Relaxed structures from a DFT study of a Si dangling bond (backed by three Si) near the interface of Hf0.5Zr0.5O2/SiO2 on Si(001)

They can include metastable forms and reference structures, such as a clean host or a free molecule. Learned potentials proposed many of the starting structures, and made any amorphous part.

A periodic cell (H7Hf34O260Si244Zr32, charge -1), relaxed in HSE06:
577
Lattice="10.8885 10.8885 0 -10.8885 10.8885 0 1.0861 -0.355 38.0228" pbc="T T T"
O -2.556 8.104 0.211
O -8.033 13.613 0.154
O 2.861 13.601 0.153
O -2.566 19 0.217
Si -1.428 9.276 0.281
Si -1.643 14.527 0.296
Si -6.842 14.725 0.304
Si 4.025 14.733 0.297
Si -1.422 20.146 0.276
Si 1.603 1.723 0.425
Si 2.013 7.054 0.39
Si -6.774 9.391 0.441
Si 1.58 12.625 0.438
Si 2.012 17.943 0.386
Si -3.677 6.972 0.508
Si 4.113 9.386 0.451
Si -3.654 17.827 0.522
Si -1.709 3.569 0.632
Si 7.507 12.681 0.594
Si -3.297 12.768 0.567
Si 0.248 8.152 1.554
Si -8.052 10.944 1.635
Si 2.824 10.943 1.631
Si 0.243 19.024 1.558
Si 3.035 5.455 1.723
Si -2.41 10.928 1.705
Si 8.481 10.896 1.725
Si -5.187 13.661 1.656
Si 5.668 13.665 1.671
Si -2.521 16.181 1.729
Si 3.016 16.339 1.727
Si -2.574 5.384 1.814
Si -5.246 8.193 1.758
Si 5.647 8.173 1.752
Si 0.013 13.701 1.766
Si 0.107 2.757 1.861
Si -1.097 6.797 3.003
Si -9.359 9.529 3.001
Si 1.531 9.534 3.01
Si -3.842 9.582 3.041
Si -6.603 12.277 2.976
Si 4.268 12.26 2.988
Si 1.521 15.018 3.032
Si -1.12 17.643 2.969
Si 1.565 4.156 3.072
Si -6.548 6.795 3.125
Si 4.346 6.796 3.136
Si 7.032 9.56 3.054
Si -3.945 15.011 3.133
Si -1.103 1.287 3.196
Si -3.965 4.105 3.165
Si -1.085 12.199 3.157
Si -2.539 2.704 4.44
Si 0.215 5.486 4.443
Si -7.975 8.187 4.386
Si -2.484 8.168 4.371
Si 2.913 8.186 4.388
Si -5.254 10.917 4.381
Si 5.631 10.911 4.387
Si -7.955 13.624 4.38
Si -2.535 13.596 4.405
Si 2.909 13.628 4.362
Si 0.212 16.368 4.423
Si -2.479 19.031 4.356
Si -5.249 5.465 4.539
Si -10.631 10.83 4.498
Si 0.247 10.843 4.485
Si -5.238 16.343 4.529
Si -1.155 4.089 5.774
Si 4.254 4.081 5.802
Si -3.831 6.835 5.802
Si 1.569 6.843 5.783
Si -6.6 9.544 5.755
Si -1.15 9.5 5.792
Si 4.285 9.54 5.762
Si 6.981 12.247 5.781
Si -9.282 12.258 5.786
Si -3.896 12.259 5.765
Si 1.602 12.255 5.78
Si -1.159 14.974 5.757
Si 4.24 14.964 5.793
Si -3.834 17.718 5.798
Si 1.563 17.724 5.769
Si -1.155 20.372 5.786
Si 0.213 2.725 7.131
Si 2.91 5.467 7.135
Si -5.227 8.191 7.135
Si 5.663 8.187 7.134
Si -2.527 10.888 7.106
Si 8.364 10.877 7.108
Si -5.247 13.614 7.133
Si 0.21 13.616 7.122
Si 5.631 13.616 7.133
Si 2.907 16.358 7.13
Si -2.498 5.447 7.163
Si 0.204 8.157 7.163
Si -7.935 10.903 7.157
Si 2.949 10.906 7.156
Si -2.494 16.332 7.155
Si 0.207 19.04 7.159
Si -1.174 1.357 8.47
Si -3.893 4.079 8.492
Si 1.559 4.113 8.49
Si -6.596 6.808 8.485
Si -1.145 6.805 8.536
Si 4.294 6.808 8.488
Si -9.318 9.525 8.492
Si -3.861 9.549 8.497
Si 1.57 9.528 8.495
Si 7.026 9.544 8.5
Si -6.572 12.266 8.519
Si -1.173 12.25 8.469
Si 4.312 12.265 8.522
Si -3.888 14.969 8.492
Si 1.557 15.001 8.484
Si -1.146 17.691 8.531
Si 2.953 2.782 9.835
Si 0.167 10.869 9.824
Si 11.057 10.866 9.824
Si 8.346 13.593 9.85
Si 2.95 13.672 9.835
Si -5.243 5.446 9.857
Si 0.208 5.44 9.886
Si 5.648 5.444 9.857
Si -7.937 8.179 9.855
Si -2.524 8.178 9.876
Si 2.951 8.18 9.855
Si 8.367 8.175 9.875
Si -5.195 10.911 9.868
Si 5.693 10.911 9.868
Si -2.54 13.595 9.851
Si 0.209 16.329 9.883
Si 1.56 1.377 11.07
Si 1.559 12.267 11.071
Si -1.206 4.082 11.194
Si -3.903 6.816 11.216
Si 1.585 6.821 11.216
Si 6.987 6.815 11.216
Si -6.534 9.532 11.196
Si 4.354 9.533 11.197
Si -1.204 14.972 11.194
Si 1.585 17.709 11.216
Si 4.315 4.105 11.269
Si -1.183 9.539 11.261
Si 9.706 9.537 11.261
Si -3.861 12.247 11.285
Si 7.026 12.247 11.286
Si 4.314 14.994 11.268
Si 0.173 2.652 12.432
Si -7.923 10.972 12.4
Si 2.965 10.973 12.4
Si 0.173 13.542 12.434
Si -2.554 5.463 12.57
Si 2.965 5.517 12.606
Si -5.208 8.179 12.633
Si 0.219 8.174 12.576
Si 5.681 8.179 12.632
Si -2.552 16.351 12.572
Si 2.965 16.406 12.606
Si 0.219 19.062 12.576
Si 8.332 10.85 12.696
Si -2.557 10.851 12.697
Si -5.212 13.62 12.657
Si 5.675 13.62 12.656
Si 1.53 4.043 13.706
Si -9.222 9.605 13.745
Si 1.666 9.606 13.745
Si 1.531 14.932 13.707
Si -1.161 6.817 13.926
Si -6.612 12.204 13.925
Si -1.104 12.212 13.93
Si 4.276 12.204 13.925
Si 9.784 12.212 13.929
Si -1.161 17.706 13.927
Si -3.878 15.014 14.026
Si 7.01 15.014 14.025
Si -6.636 6.923 14.052
Si 4.253 6.924 14.052
Si -3.883 9.479 14.149
Si 7.005 9.479 14.149
Si 2.622 2.521 15.068
Si 0.041 5.18 15.06
Si 2.622 13.41 15.068
Si 0.042 16.069 15.062
Si 0.563 0.188 15.164
Si -2.167 2.97 15.189
Si -7.609 8.782 15.219
Si 3.28 8.782 15.218
Si -5.79 10.405 15.226
Si 5.099 10.405 15.226
Si 0.563 11.077 15.164
Si -2.166 13.859 15.191
Si -5.033 5.771 15.32
Si 5.855 5.771 15.32
Si -2.646 7.846 15.467
Si 8.243 7.847 15.468
O 1.562 1.399 15.603
O 1.562 12.288 15.603
O -1.051 4.086 15.667
O -1.051 14.975 15.668
O -3.825 6.768 15.775
O 7.064 6.768 15.775
H 0.824 5.805 16.149
H 0.824 16.694 16.151
O 3.047 3.326 16.415
O 3.047 14.214 16.416
O -2.718 13.099 16.529
O 8.169 13.099 16.528
O 0.326 10.262 16.571
H -5.511 10.831 16.627
H 5.377 10.831 16.627
O 0.326 21.151 16.571
O 5.128 5.409 16.733
O 2.504 8.672 16.693
O 5.128 16.296 16.733
O 2.504 19.56 16.694
O -1.973 8.105 16.955
O -1.973 18.994 16.956
Si 1.299 9.38 17.541
Si 1.299 20.268 17.541
O -4.411 14.451 17.929
O 6.477 14.45 17.93
Si 2.585 3.395 17.961
O -0.844 5.941 18.005
Si -3.024 13.626 18.026
Si 7.865 13.625 18.025
Si 2.585 14.283 17.962
O -0.844 16.83 18.006
O 1.069 4.004 18.087
Si 5.314 4.661 18.142
O 1.069 14.894 18.088
Si 5.314 15.548 18.142
Si -1.092 7.53 18.201
O 0.347 8.267 18.224
Si -1.092 18.419 18.202
O 0.346 19.156 18.226
O -1.663 3.503 18.503
O -1.663 14.393 18.504
O 3.825 4.218 18.636
O -8.235 12.808 18.59
O 2.652 12.808 18.59
O 3.825 15.106 18.637
Si -0.384 4.52 18.651
O -8.913 10.276 18.707
O 1.975 10.276 18.707
Si -0.384 15.409 18.652
O -3.415 12.417 18.998
O 7.475 12.416 18.997
O -4.96 5.586 19.32
O 5.929 5.586 19.321
Si -8.827 11.663 19.543
Si 2.061 11.662 19.544
O -1.858 7.774 19.638
O -1.859 18.663 19.64
O 0.555 1.262 19.921
O 0.554 12.15 19.922
O -4.241 10.115 20.008
O 6.648 10.113 20.008
O -0.169 4.758 20.226
O -0.169 15.646 20.227
Si -3.364 11.466 20.289
Si 7.525 11.465 20.288
O -1.775 11.159 20.488
O 9.115 11.158 20.487
Si -4.515 5.227 20.837
Si -4.514 16.115 20.838
O -7.958 11.506 20.89
O 2.929 11.506 20.891
Si -0.506 1.041 21.091
O -3.067 4.586 21.117
Si -0.507 11.93 21.092
O -3.066 15.475 21.118
Si -1.679 8.019 21.236
Si -1.68 18.908 21.238
Hf -4.89 8.83 21.336
Hf 5.999 8.83 21.335
O -4.528 6.701 21.53
O 6.361 6.701 21.531
O -5.604 15.082 21.484
O 5.284 15.082 21.483
O -0.503 8.971 21.612
O -0.504 19.859 21.614
O 3.262 5.791 21.723
O -3.823 12.133 21.677
O 7.066 12.131 21.675
O 3.262 16.68 21.723
Zr -1.163 4.494 21.844
Zr -1.163 15.382 21.845
O -0.856 2.431 21.919
O -6.736 8.266 21.938
O 4.153 8.266 21.939
O -0.856 13.32 21.921
O -3.023 8.599 22.047
O 7.865 8.6 22.049
O -1.555 6.617 22.095
O -1.556 17.506 22.097
O 2.86 3.18 22.214
Si 3.896 4.399 22.248
O 1.562 7.718 22.204
O 2.859 14.068 22.213
Si 3.895 15.287 22.248
O 1.562 18.606 22.203
O 0.141 0.301 22.381
Si 3.028 7.216 22.43
O 0.139 11.19 22.382
Si 3.028 18.105 22.429
O -5.458 10.284 22.626
O 5.43 10.284 22.625
Hf -7.75 11.96 22.804
Hf 3.138 11.96 22.804
O 0.397 4.812 23.189
Zr 0.697 9.253 23.164
O 0.397 15.701 23.191
Zr 0.697 20.141 23.165
O -8.297 9.998 23.316
O 2.591 9.998 23.316
Zr -3.299 6.665 23.369
Zr -3.299 17.553 23.37
Hf -4.304 11.772 23.574
Hf 6.585 11.771 23.572
O -6.002 12.839 23.612
O 4.887 12.839 23.611
O 1.591 1.848 23.762
O 1.591 12.736 23.762
O 3.847 4.624 23.903
O -4.418 5.048 23.872
O 3.847 15.512 23.902
O -4.417 15.935 23.875
Hf -0.45 1.576 23.987
O -2.03 4.903 23.976
Hf -0.45 12.464 23.989
O -2.476 12.895 24.044
O 8.412 12.895 24.042
O -2.03 15.791 23.978
O 3.351 7.233 24.099
O -5.005 7.638 24.102
O 5.883 7.637 24.104
O 3.351 18.122 24.098
Hf 1.85 3.854 24.226
Zr -6.445 9.229 24.178
Zr 4.444 9.228 24.178
Hf 1.849 14.742 24.228
O 0.585 7.855 24.722
O 0.585 18.743 24.723
Zr -0.459 6.049 24.787
O -2.161 7.47 24.836
O -0.255 10.662 24.8
O 10.633 10.662 24.798
Zr -0.459 16.936 24.79
O -2.162 18.358 24.838
O -4.647 10.189 24.947
O 6.243 10.189 24.945
Hf 5.044 5.951 25.047
Hf 5.044 16.84 25.044
O -7.176 11.235 25.128
O 3.714 11.235 25.127
Zr -3.378 14.533 25.078
Zr 7.51 14.534 25.074
O 0.117 3.089 25.311
O 0.117 13.978 25.313
O 1.39 5.505 25.501
O 1.39 16.393 25.503
O -4.314 12.603 25.57
O 6.575 12.603 25.569
Zr -6.349 13.106 25.776
Zr 4.539 13.106 25.774
O 2.708 3.032 25.95
O 2.709 13.92 25.951
O -5.302 14.935 25.984
O 5.588 14.935 25.982
Hf 2.153 7.34 26.073
O -7.183 8.793 26.086
O 3.705 8.793 26.085
Hf 2.154 18.228 26.074
O -4.181 6.292 26.38
O 6.708 6.29 26.383
O 3.762 6.065 26.571
O -2.261 9.773 26.59
O 8.629 9.772 26.59
O 3.764 16.954 26.571
O -1.096 6.019 26.662
O -1.096 16.906 26.666
Hf -2.58 7.599 26.845
Hf 8.309 7.598 26.849
Hf -0.351 10.462 26.849
Hf 10.539 10.462 26.848
Zr -4.057 10.657 26.82
Zr 6.833 10.656 26.818
O 1.469 0.798 26.926
O 1.274 9.141 26.939
O 1.469 11.686 26.925
O 1.274 20.029 26.939
O -2.898 3.769 26.971
Zr -7.861 10.49 26.979
Zr 3.027 10.49 26.979
O -2.899 14.657 26.974
O -0.944 1.488 27.124
O -0.945 12.377 27.126
Hf 0.933 2.736 27.219
Hf 0.932 13.624 27.222
O -6.174 11.799 27.4
O 4.714 11.799 27.399
O -4.359 8.822 27.629
O 6.528 8.822 27.628
Zr -4.386 4.944 27.954
Zr -4.384 15.831 27.959
O 1.904 6.896 28.113
O -0.923 7.935 28.108
O 1.906 17.785 28.113
O -0.923 18.822 28.111
O -3.611 12.052 28.237
O 7.277 12.052 28.234
O -0.495 3.941 28.265
O -0.496 14.829 28.27
O 2.252 3.781 28.392
O 2.25 14.67 28.393
Hf -2.008 13.414 28.468
Hf 8.879 13.415 28.461
O -5.969 14.569 28.517
O 4.918 14.569 28.512
Zr 3.36 5.49 28.566
O -2.861 6.192 28.606
Zr 3.36 16.378 28.567
O -2.861 17.08 28.611
Hf -0.928 5.881 28.827
Hf -0.929 16.767 28.834
O -5.677 6.42 28.916
O 5.21 6.421 28.916
O -0.269 10.346 28.936
O 10.618 10.347 28.934
O -8.115 9.725 28.959
O 2.773 9.725 28.957
Zr 0.823 8.53 29.06
Zr 0.822 19.417 29.061
Zr -5.274 12.795 29.277
Zr 5.61 12.794 29.271
O 0.917 1.883 29.436
O 0.917 12.771 29.435
Hf -5.105 8.349 29.467
Hf 5.78 8.351 29.466
O -3.584 14.371 29.486
O 7.302 14.372 29.48
O -5.474 10.482 29.703
O 5.412 10.483 29.703
O -7.146 12.407 29.962
O 3.742 12.408 29.959
O 0.186 6.945 30.193
O 0.187 17.834 30.195
Hf 2.359 2.975 30.284
O -1.628 12.77 30.344
O 9.257 12.773 30.341
Hf 2.356 13.864 30.286
O 2.906 5.103 30.447
O 2.906 15.993 30.447
O -3.502 8.228 30.464
O 7.384 8.23 30.46
Hf -7.265 10.379 30.596
Hf 3.62 10.381 30.597
Zr -0.002 11.388 30.667
Zr 10.888 11.388 30.663
O -1.333 4.672 30.826
O -1.33 15.555 30.84
O -6.458 8.496 30.975
O 4.427 8.496 30.974
O 0.893 9.37 30.971
O 0.889 20.259 30.971
O -5.041 13.413 31.331
O 5.85 13.41 31.328
Zr -2.959 14.153 31.504
Zr 7.924 14.151 31.491
O 1.971 0.865 31.677
O 1.062 3.698 31.732
O 1.974 11.753 31.674
O 1.064 14.586 31.738
Si -0.3 4.511 32.047
Si -3.162 8.427 32.028
Si 7.723 8.429 32.024
O 3.507 3.387 32.147
O 3.511 14.277 32.144
Si -0.301 15.393 32.068
O -3.801 4.956 32.175
Hf 0.284 7.875 32.236
O -3.805 15.846 32.178
Hf 0.282 18.762 32.237
O 2.411 7.224 32.339
O -1.703 7.863 32.276
O 2.413 18.113 32.338
O -1.706 18.758 32.275
O -3.404 9.971 32.406
O 7.483 9.976 32.397
O -1.001 11.017 32.374
O 9.889 11.024 32.373
Zr 2.525 5.195 32.56
Si -6.055 13.5 32.606
Si 4.835 13.499 32.603
Zr 2.521 16.082 32.561
O 0.354 5.825 32.701
O -3.076 12.606 32.704
O 7.815 12.615 32.713
O 0.357 16.716 32.703
O 6.521 7.62 32.849
O -7.666 9.854 32.767
O 3.224 9.854 32.767
O -4.362 7.615 32.854
O 4.752 5.979 33.046
Hf -6.816 7.969 33.042
Hf 4.071 7.971 33.042
Si -2.47 11.155 33.029
Si 8.417 11.157 33.02
O -6.62 12.015 32.966
O 4.271 12.014 32.962
O 4.755 16.865 33.047
Si -8.131 11.376 33.071
Si 2.759 11.377 33.072
O -1.1 3.608 33.164
Si -4.489 5.968 33.196
Si 6.398 5.971 33.198
O -1.093 14.496 33.188
O -5.457 14.21 33.942
O 5.434 14.21 33.939
O 0.301 8.726 34.022
O 0.3 19.62 34.02
O 1.934 0.792 34.389
O 1.938 11.681 34.387
O 2.454 5.244 34.509
O 2.456 16.14 34.507
O -3.682 5.857 34.604
O -2.629 10.977 34.644
O 8.261 10.976 34.637
O -3.689 16.761 34.607
Si -0.887 3.447 34.825
O 3.427 7.653 34.897
Si -0.885 14.34 34.871
O 3.43 18.547 34.897
O 0.634 2.888 35.17
O 0.642 13.77 35.169
O -1.615 7.469 35.338
O -2.115 13.416 35.309
O 8.807 13.403 35.337
O -1.618 18.37 35.339
O 3.491 2.54 35.417
O -1.244 4.916 35.381
O 3.491 13.432 35.414
O -1.247 15.826 35.373
Si 1.967 1.951 35.536
Si 2.461 6.496 35.536
Si -0.127 8.154 35.461
Si 1.965 12.834 35.544
Si -5.77 13.686 35.474
Si 5.112 13.69 35.471
Si 2.462 17.39 35.536
Si -0.129 19.047 35.459
Si -2.388 6.069 35.577
O -4.687 12.464 35.606
O 6.211 12.475 35.604
Si -2.393 16.967 35.582
Si 7.82 12.149 35.657
Si -3.068 12.152 35.671
O 0.951 7.005 35.812
O 0.956 17.907 35.816
O -0.078 9.227 36.702
O -5.45 14.687 36.717
O 5.44 14.69 36.715
O -0.078 20.122 36.703
O 1.884 1.256 36.993
O 2.885 5.928 36.994
O 1.919 12.101 36.981
O 2.896 16.821 36.988
O -3.01 6.005 37.071
O -3.022 16.913 37.071
O -2.727 11.719 37.168
O 8.161 11.702 37.157
H -0.154 3.632 37.319
H -5.045 9.607 37.251
H 5.845 9.607 37.263
O -6.775 7.908 37.993
O 4.112 7.905 37.989
